Crystal record: Y3AuZn2Al3 (P-62m)

Y3AuZn2Al3 was derived from Y3NiZn2Al3 (P-62m; itself a constructed crystal) by replacing Ni by Au.

How was it computed?
Structure relaxed by r2SCAN in the program VASP. Also run on that structure: WC (GPAW). Relaxed separately: PBEsol (VASP) and the machine-learned potential SevenNet-l3i5.

Computing times, on virtual CPUs of a shared Intel Xeon server
Method | k-points | One run
r2SCAN (VASP) | 5×5×8 | not given
r2SCAN (GPAW) | 5×5×8 | 6.3 min on 8 CPUs
PBEsol (VASP) | 5×5×8 | not given
WC (GPAW) | 5×5×8 | 1.8 min on 2 CPUs
LAK (VASP) | 5×5×8 | not given
MS-B86bl (VASP) | 5×5×8 | not given
HSE06 (VASP) | 6×6×8 | not given
SevenNet-l3i5 | n/a | under 1 s on 1 CPU
One run is the wall time to compute the 9-atom cell from scratch, at fixed geometry with those k-points, plus any analysis of its bands, orbitals and charges, which differs between methods. HSE06 (VASP) takes its exact exchange from every second k-point along each axis.

The density of states is a broadened average over interpolated bands, and can be 20% or more from the value at the Fermi level itself.

What does the calculation predict?
Property | Method and value
Formation energy (eV/atom) | r2SCAN gives −0.660, PBEsol gives −0.617, SevenNet-l3i5 gives −0.573
Volume per atom (Å³) | r2SCAN gives 20.29, PBEsol gives 19.80, SevenNet-l3i5 gives 20.60
Bulk modulus (GPa) | SevenNet-l3i5 gives 72
Density of states at E_F (states/eV per atom) | r2SCAN gives 0.42, PBEsol gives 0.48, WC gives 0.49

It has no band gap in r2SCAN. It has none in HSE06 either.

What is known of its stability?
At 0 K, SevenNet-l3i5 finds no imaginary vibration in a supercell of 18 atoms.

Where are the atoms?
{"space_group": "P-62m (No. 189)", "abc_angstrom": [7.033, 7.033, 4.263], "angles": [90, 90, 120], "sites": [["Al", "3g", 0, 0.7598, 0.5], ["Au", "1a", 0, 0, 0], ["Zn", "2d", 0.3333, 0.6667, 0.5], ["Y", "3f", 0, 0.4217, 0]]}